Relaxed crystal structures

HfZrCN (P4/nmm), relaxed in r2SCAN:
{"group": "P4/nmm", "origin": 2, "cell": {"a": 3.26, "c": 9.256}, "sites": [["Hf", "2c", 0.25, 0.25, 0.122], ["N", "2c", 0.25, 0.25, 0.3762], ["Zr", "2c", 0.25, 0.25, 0.6306], ["C", "2c", 0.25, 0.25, 0.873]]}

ScHf2ZrC2N2 (Pmma), relaxed in r2SCAN:
{"group": "Pmma", "cell": {"a": 4.593, "b": 4.589, "c": 9.208}, "sites": [["Hf", "2e", 0.25, 0, 0.1249], ["N", "2e", 0.25, 0, 0.3774], ["Sc", "2e", 0.25, 0, 0.6251], ["C", "2e", 0.25, 0, 0.8731], ["C", "2f", 0.25, 0.5, 0.1279], ["Zr", "2f", 0.25, 0.5, 0.3735], ["N", "2f", 0.25, 0.5, 0.6227], ["Hf", "2f", 0.25, 0.5, 0.8749]]}

LuHf2ZrC2N2 (Pmma), relaxed in r2SCAN:
{"group": "Pmma", "cell": {"a": 4.64, "b": 4.637, "c": 9.347}, "sites": [["Hf", "2e", 0.25, 0, 0.1224], ["N", "2e", 0.25, 0, 0.3726], ["Lu", "2e", 0.25, 0, 0.6266], ["C", "2e", 0.25, 0, 0.878], ["C", "2f", 0.25, 0.5, 0.1271], ["Zr", "2f", 0.25, 0.5, 0.3699], ["N", "2f", 0.25, 0.5, 0.6226], ["Hf", "2f", 0.25, 0.5, 0.878]]}

ScHf3ZrC2N3 (Cmmm), relaxed in r2SCAN:
{"group": "Cmmm", "cell": {"a": 4.584, "b": 22.896, "c": 4.575}, "sites": [["Hf", "2a", 0, 0, 0], ["Hf", "2c", 0.5, 0, 0.5], ["N", "2b", 0.5, 0, 0], ["N", "2d", 0, 0, 0.5], ["C", "4i", 0, 0.0995, 0], ["Sc", "4i", 0, 0.2007, 0], ["N", "4i", 0, 0.2996, 0], ["Hf", "4i", 0, 0.3994, 0], ["Hf", "4j", 0, 0.101, 0.5], ["N", "4j", 0, 0.1998, 0.5], ["Zr", "4j", 0, 0.2999, 0.5], ["C", "4j", 0, 0.4001, 0.5]]}

ScHf2CN2 (Pmma), relaxed in r2SCAN:
{"group": "Pmma", "cell": {"a": 4.556, "b": 4.555, "c": 13.669}, "sites": [["Hf", "2e", 0.25, 0, 0.0858], ["C", "2e", 0.25, 0, 0.2516], ["Sc", "2e", 0.25, 0, 0.4195], ["N", "2e", 0.25, 0, 0.5846], ["Hf", "2e", 0.25, 0, 0.7442], ["N", "2e", 0.25, 0, 0.9149], ["C", "2f", 0.25, 0.5, 0.0844], ["Hf", "2f", 0.25, 0.5, 0.2532], ["N", "2f", 0.25, 0.5, 0.4185], ["Sc", "2f", 0.25, 0.5, 0.5792], ["N", "2f", 0.25, 0.5, 0.7468], ["Hf", "2f", 0.25, 0.5, 0.9176]]}

ScHf2ZrC2N2 (P21/m), relaxed in r2SCAN:
{"group": "P2_1/m", "cell": {"a": 6.496, "b": 3.249, "c": 9.206, "beta": 89.99}, "sites": [["Hf", "2e", 0.123, 0.25, 0.1249], ["Hf", "2e", 0.6269, 0.25, 0.125], ["N", "2e", 0.1275, 0.25, 0.3778], ["N", "2e", 0.623, 0.25, 0.3776], ["Sc", "2e", 0.1236, 0.25, 0.6247], ["Zr", "2e", 0.6267, 0.25, 0.6269], ["C", "2e", 0.1252, 0.25, 0.8726], ["C", "2e", 0.6251, 0.25, 0.8721]]}

Sc2Hf5Zr3C5N5 (P2/c), relaxed in r2SCAN:
{"group": "P2/n", "cell": {"a": 7.27, "b": 9.212, "c": 7.266, "beta": 89.99}, "sites": [["Hf", "2e", 0.25, 0.1248, 0.25], ["Hf", "4g", 0.649, 0.1241, 0.0494], ["Hf", "4g", 0.4485, 0.1249, 0.6503], ["N", "2e", 0.25, 0.3774, 0.25], ["N", "4g", 0.651, 0.3775, 0.05], ["N", "4g", 0.4509, 0.3775, 0.649], ["Zr", "2e", 0.25, 0.627, 0.25], ["Sc", "4g", 0.6499, 0.6258, 0.0517], ["Zr", "4g", 0.4515, 0.6269, 0.6519], ["C", "2e", 0.25, 0.8721, 0.25], ["C", "4g", 0.65, 0.8731, 0.0502], ["C", "4g", 0.4501, 0.8722, 0.6502]]}

ScHf2ZrC2N2 (R3m), relaxed in r2SCAN:
{"group": "R3m", "cell": {"a": 3.253, "c": 31.792}, "sites": [["Sc", "3a", 0, 0, 0], ["Zr", "3a", 0, 0, 0.7502], ["Hf", "3a", 0, 0, 0.5004], ["Hf", "3a", 0, 0, 0.25], ["C", "3a", 0, 0, 0.1246], ["C", "3a", 0, 0, 0.877], ["N", "3a", 0, 0, 0.3732], ["N", "3a", 0, 0, 0.6257]]}
